Relaxed surfaces of Ca2Nb2O7 (P-31m)

Miller indices refer to the conventional cell with roughly a = 5.8 Å, c = 7.5 Å. A slab's termination, or an adsorbate's site, needn't be the most stable one. Unless it was free, the lattice is the bulk crystal's, which may come from another functional.

A (10-10) slab (6 Ca, 6 Nb and 21 O atoms), relaxed in r2SCAN:
33
Lattice="5.6724 0 0 0 7.6388 0 0 0 28.1198" pbc="T T F"
Ca 0 0 7.592
O 1.808 1.391 7.714
O 3.865 6.247 7.714
O 4.494 1.206 9.066
O 1.178 6.433 9.066
Nb 2.772 1.909 9.153
O 2.836 3.819 9.206
Nb 2.9 5.73 9.153
O 1.955 1.251 10.662
O 3.717 6.388 10.662
Ca 0 0 10.789
Ca 2.836 0 12.427
O 4.816 1.256 12.571
O 0.857 6.382 12.571
O 1.713 1.257 14.06
Nb 5.672 1.907 14.06
O 0 3.819 14.06
Nb 0.001 5.732 14.06
O 3.959 6.382 14.06
O 4.816 1.256 15.548
O 0.857 6.382 15.548
Ca 2.836 0 15.692
Ca 0 0 17.331
O 1.955 1.251 17.457
O 3.717 6.388 17.457
O 2.836 3.819 18.914
Nb 2.772 1.909 18.967
Nb 2.9 5.73 18.967
O 4.494 1.206 19.054
O 1.178 6.433 19.054
O 1.808 1.391 20.406
O 3.865 6.247 20.406
Ca 0 0 20.528

A (20-21) slab (10 Ca, 10 Nb and 35 O atoms), relaxed in r2SCAN:
55
Lattice="5.6724 0 0 2.8362 16.048 0 0 0 28.7715" pbc="T T F"
O 3.777 15.769 8.7
O 3.864 4.808 9.084
Ca 5.666 6.18 9.344
O 6.298 14.772 9.738
Nb 2.284 0.169 9.79
O 2.839 2.036 9.828
O 1.802 7.498 9.871
Ca 2.708 14.422 10.247
Nb 2.902 3.9 10.313
O 1.188 4.627 10.434
O 4.495 6.981 11.106
O 3.578 12.459 11.3
O 4.325 15.691 11.342
Nb 2.777 7.645 11.379
Ca 5.535 13.733 11.815
O 3.733 4.167 11.933
O 2.835 9.507 11.89
Ca 5.689 5.327 12.421
O 7.539 14.638 12.387
Nb 2.773 11.31 12.518
O 1.974 6.606 12.671
O 6.704 11.858 12.726
O 0.923 3.548 13.617
O 4.493 14.139 13.789
Nb 2.799 14.823 13.946
Ca 2.846 4.873 13.976
O 3.599 11.408 14.155
O 5.672 0.629 14.386
O 4.909 5.897 14.617
Nb 5.71 2.482 14.825
Ca 5.662 12.432 14.795
O 4.015 3.166 14.983
O 7.585 13.757 15.155
O 1.804 5.447 16.046
O 6.534 10.699 16.1
Nb 5.735 5.995 16.253
O 0.97 2.667 16.384
Ca 2.82 11.978 16.351
O 4.775 13.138 16.839
O 5.674 7.798 16.882
Ca 2.973 3.572 16.956
O 4.183 1.614 17.43
Nb 5.732 9.661 17.393
O 4.931 4.846 17.471
O 4.014 10.324 17.666
O 7.32 12.678 18.337
Ca 5.8 2.883 18.525
Nb 5.606 13.405 18.459
O 6.707 9.807 18.9
O 5.669 15.269 18.944
Nb 3.389 1.088 18.982
O 2.21 2.534 19.033
Ca 2.842 11.125 19.428
O 4.645 12.498 19.688
O 4.731 1.537 20.072

A (10-11) slab (6 Ca, 6 Nb and 21 O atoms), relaxed in r2SCAN:
33
Lattice="5.6724 0 0 2.8362 9.082 0 0 0 28.5563" pbc="T T F"
O 3.801 7.617 8.515
O 6.331 6.47 9.29
Ca 2.729 5.912 9.652
Nb 5.12 7.824 9.695
O 2.77 0.609 10.118
O 3.578 3.701 10.18
Ca 5.539 4.853 11.002
Nb 2.771 2.278 11.075
O 4.331 6.892 11.052
O 1.043 2.802 11.431
O 1.878 5.575 11.772
O 3.61 2.033 12.687
O 4.52 4.742 13.031
Nb 2.81 5.343 13.325
Ca 5.673 2.836 13.575
O 1.922 4.028 14.248
O 0.914 0.85 14.309
O 2.836 6.98 14.278
Ca 2.835 2.042 14.981
Nb 2.863 8.618 15.232
O 3.989 0.137 15.526
O 4.898 2.846 15.87
O 3.795 8.386 16.785
O 1.793 2.076 17.126
Nb 5.738 2.601 17.481
O 7.014 7.068 17.504
Ca 2.969 0.026 17.555
O 4.931 1.178 18.376
O 5.739 4.27 18.439
Nb 6.225 6.137 18.861
Ca 2.944 8.048 18.905
O 5.013 7.491 19.267
O 7.544 6.344 20.041
